Relaxed crystal structures

SnAs2 (Pa-3), relaxed in r2SCAN:
{"group": "Pa-3", "cell": {"a": 6.621}, "sites": [["Sn", "4a", 0, 0, 0], ["As", "8c", 0.3958, 0.3958, 0.3958]]}

Ti3As2Se (P63/mmc), relaxed in r2SCAN:
{"group": "P6_3/mmc", "cell": {"a": 3.63, "c": 18.643}, "sites": [["Ti", "2a", 0, 0, 0], ["Ti", "4e", 0, 0, 0.1631], ["Se", "2c", "1/3", "2/3", 0.25], ["As", "4f", "1/3", "2/3", 0.582]]}

Ti2NbAs3 (P63/mmc), relaxed in r2SCAN:
{"group": "P6_3/mmc", "cell": {"a": 3.617, "c": 18.759}, "sites": [["Nb", "2a", 0, 0, 0], ["Ti", "4e", 0, 0, 0.1699], ["As", "2c", "1/3", "2/3", 0.25], ["As", "4f", "1/3", "2/3", 0.5867]]}

Ti4MoAs4 (I4/m), relaxed in r2SCAN:
{"group": "I4/m", "cell": {"a": 9.8, "c": 3.496}, "sites": [["Mo", "2a", 0, 0, 0], ["Ti", "8h", 0.3043, 0.3864, 0], ["As", "8h", 0.0687, 0.2649, 0]]}

TiNbAs (I4/mmm), relaxed in r2SCAN:
{"group": "I4/mmm", "cell": {"a": 3.719, "c": 14.123}, "sites": [["Ti", "4c", 0, 0.5, 0], ["Nb", "4e", 0, 0, 0.3228], ["As", "4e", 0, 0, 0.1346]]}

Ti3MoAs2 (P21/m), relaxed in r2SCAN:
{"group": "P2_1/m", "cell": {"a": 6.658, "b": 3.478, "c": 8.173, "beta": 89.47}, "sites": [["Ti", "2e", 0.0442, 0.25, 0.6764], ["Ti", "2e", 0.5536, 0.25, 0.8344], ["Mo", "2e", 0.14, 0.25, 0.0621], ["Ti", "2e", 0.6361, 0.25, 0.4377], ["As", "2e", 0.7458, 0.25, 0.1442], ["As", "2e", 0.2476, 0.25, 0.3636]]}
